Relaxed structures from a DFT study of Sc on Si's site in Si (Fd-3m)

They can include metastable forms, forms that only their symmetry keeps from distorting, and reference structures, such as a clean host or a free molecule. Many lattices were held, and may come from another functional. Learned potentials proposed many of the starting structures, and made any amorphous part.

A supercell with the defect (1 Sc and 215 Si atoms, charge +1), relaxed in r2SCAN:
216
Lattice="16.3327 0 0 0 0 16.3327 0 -16.3327 0" pbc="T T T"
Si 0.682 -15.653 0.678
Si 6.112 -15.651 0.669
Si 11.57 -15.656 0.683
Si 3.414 -12.927 0.682
Si 8.853 -12.932 0.695
Si 14.295 -12.93 0.683
Si 0.686 -10.199 0.677
Si 6.129 -10.208 0.684
Si 11.572 -10.213 0.694
Si 3.403 -7.481 0.676
Si 8.846 -7.489 0.684
Si 14.294 -7.474 0.669
Si 0.678 -4.755 0.665
Si 6.12 -4.763 0.676
Si 11.566 -4.774 0.68
Si 3.393 -2.039 0.665
Si 8.838 -2.047 0.675
Si 14.292 -2.044 0.678
Si 4.781 -14.288 2.037
Si 15.656 -14.291 2.04
Si 2.052 -11.558 2.033
Si 7.492 -11.57 2.047
Si 10.209 -8.852 2.047
Si 4.767 -8.843 2.038
Si 15.657 -8.835 2.03
Si 2.04 -6.118 2.028
Si 7.483 -6.127 2.037
Si 12.927 -6.141 2.034
Si 4.757 -3.401 2.028
Si 10.198 -3.413 2.031
Si 15.653 -3.405 2.035
Si 2.045 -0.68 2.036
Si 7.474 -0.688 2.03
Si 12.932 -0.683 2.039
Si 10.221 -14.298 2.054
Si 12.939 -11.579 2.054
Si 3.426 -15.654 3.379
Si 8.839 -15.655 3.394
Si 14.306 -15.667 3.403
Si 0.702 -12.935 3.386
Si 6.14 -12.933 3.41
Si 11.584 -12.943 3.431
Si 3.413 -10.207 3.402
Si 8.853 -10.214 3.409
Si 14.296 -10.199 3.394
Si 0.686 -7.482 3.393
Si 6.129 -7.49 3.402
Si 11.572 -7.5 3.408
Si 3.402 -4.764 3.392
Si 8.845 -4.773 3.401
Si 14.295 -4.789 3.378
Si 11.575 -2.064 3.383
Si 0.686 -2.047 3.396
Si 6.119 -2.047 3.395
Si 2.086 -14.285 4.728
Si 15.701 -11.537 4.732
Si 12.924 -3.45 4.725
Si 10.176 -0.734 4.732
Si 7.5 -14.299 4.777
Si 12.961 -14.318 4.794
Si 4.777 -11.567 4.762
Si 10.219 -11.578 4.772
Si 7.492 -8.853 4.764
Si 12.939 -8.859 4.774
Si 2.052 -8.838 4.753
Si 4.765 -6.126 4.755
Si 10.207 -6.138 4.761
Si 15.655 -6.132 4.756
Si 2.047 -3.406 4.758
Si 7.477 -3.413 4.754
Si 4.77 -0.68 4.756
Si 15.664 -0.689 4.763
Si 11.556 -15.756 6.107
Si 0.749 -15.657 6.068
Si 6.127 -15.656 6.126
Si 3.416 -12.926 6.121
Si 8.879 -12.945 6.139
Si 14.399 -12.916 6.111
Si 0.702 -10.191 6.13
Si 6.14 -10.215 6.127
Si 11.584 -10.236 6.138
Si 3.414 -7.488 6.122
Si 8.853 -7.5 6.127
Si 14.295 -7.488 6.125
Si 0.69 -4.777 6.114
Si 6.125 -4.775 6.122
Si 11.564 -4.778 6.121
Si 8.829 -2.064 6.133
Si 14.3 -2.115 6.062
Si 3.415 -2.05 6.115
Si 4.77 -14.289 7.483
Si 10.241 -14.322 7.517
Si 15.861 -14.316 7.511
Si 7.5 -11.582 7.493
Si 12.961 -11.6 7.513
Si 2.086 -11.533 7.48
Si 10.221 -8.86 7.492
Si 4.781 -8.843 7.483
Si 15.656 -8.845 7.486
Si 2.046 -6.13 7.48
Si 7.481 -6.141 7.483
Si 12.929 -6.131 7.483
Si 4.769 -3.405 7.48
Si 10.171 -3.449 7.481
Si 15.655 -3.423 7.467
Si 12.949 -0.904 7.502
Si 2.06 -0.681 7.467
Si 7.484 -0.684 7.487
Sc 13.356 -14.732 7.927
Si 3.404 -15.646 8.841
Si 3.426 -10.185 8.849
Si 8.839 -10.2 8.85
Si 0.682 -7.484 8.848
Si 6.112 -7.474 8.846
Si 14.285 -4.765 8.841
Si 3.372 -4.734 8.836
Si 0.601 -1.962 8.802
Si 6.121 -2.043 8.849
Si 8.847 -15.668 8.862
Si 0.749 -12.873 8.852
Si 6.127 -12.931 8.851
Si 14.306 -10.208 8.861
Si 11.57 -7.488 8.85
Si 8.822 -4.788 8.851
Si 11.509 -2.112 8.855
Si 11.557 -12.913 8.95
Si 15.507 -0.535 10.063
Si 2.06 -14.273 10.208
Si 7.484 -14.292 10.211
Si 4.77 -11.562 10.208
Si 15.664 -11.569 10.217
Si 2.045 -8.841 10.208
Si 7.474 -8.835 10.215
Si 12.932 -8.845 10.21
Si 4.741 -6.102 10.203
Si 10.202 -6.131 10.209
Si 15.647 -6.122 10.201
Si 7.48 -3.405 10.208
Si 12.914 -3.421 10.21
Si 1.988 -3.349 10.183
Si 4.761 -0.674 10.201
Si 10.207 -0.691 10.218
Si 10.177 -11.537 10.262
Si 12.95 -14.308 10.432
Si 0.601 -15.608 11.49
Si 0.66 -4.735 11.549
Si 3.373 -2.02 11.548
Si 14.254 -1.966 11.493
Si 6.121 -15.654 11.571
Si 11.509 -15.661 11.639
Si 3.415 -12.921 11.577
Si 8.828 -12.938 11.591
Si 14.3 -12.868 11.642
Si 0.686 -10.201 11.575
Si 6.119 -10.2 11.574
Si 11.575 -10.189 11.591
Si 3.393 -7.47 11.566
Si 8.838 -7.481 11.574
Si 14.292 -7.483 11.571
Si 6.108 -4.754 11.566
Si 11.559 -4.776 11.578
Si 8.84 -2.048 11.575
Si 4.769 -14.285 12.933
Si 2.047 -11.563 12.934
Si 7.477 -11.559 12.94
Si 4.757 -8.834 12.928
Si 10.198 -8.836 12.941
Si 15.653 -8.84 12.932
Si 2.028 -6.102 12.917
Si 7.473 -6.117 12.928
Si 12.926 -6.128 12.933
Si 4.74 -3.388 12.916
Si 10.203 -3.407 12.934
Si 15.627 -3.352 12.88
Si 1.988 -0.656 12.877
Si 7.48 -0.681 12.932
Si 12.914 -0.683 12.948
Si 10.171 -14.286 12.976
Si 15.655 -14.273 12.951
Si 12.924 -11.53 12.977
Si 8.822 -15.656 14.316
Si 3.372 -15.641 14.261
Si 14.285 -15.647 14.293
Si 0.69 -12.92 14.305
Si 6.125 -12.928 14.302
Si 11.564 -12.926 14.306
Si 3.403 -10.198 14.292
Si 8.845 -10.207 14.3
Si 14.295 -10.183 14.316
Si 0.678 -7.47 14.283
Si 6.12 -7.481 14.291
Si 11.566 -7.485 14.301
Si 3.392 -4.753 14.281
Si 8.836 -4.764 14.291
Si 14.283 -4.735 14.263
Si 11.559 -2.05 14.303
Si 0.66 -2.022 14.263
Si 6.108 -2.039 14.281
Si 2.04 -8.834 15.645
Si 4.757 -6.117 15.645
Si 15.646 -6.103 15.63
Si 2.028 -3.389 15.629
Si 7.473 -3.401 15.644
Si 4.741 -0.676 15.629
Si 15.647 -0.674 15.65
Si 2.046 -14.285 15.658
Si 7.48 -14.288 15.668
Si 12.929 -14.288 15.659
Si 4.765 -11.56 15.653
Si 10.207 -11.567 15.665
Si 15.655 -11.561 15.659
Si 7.483 -8.843 15.654
Si 12.927 -8.839 15.668
Si 10.2 -6.125 15.652
Si 12.926 -3.406 15.656
Si 10.201 -0.681 15.658
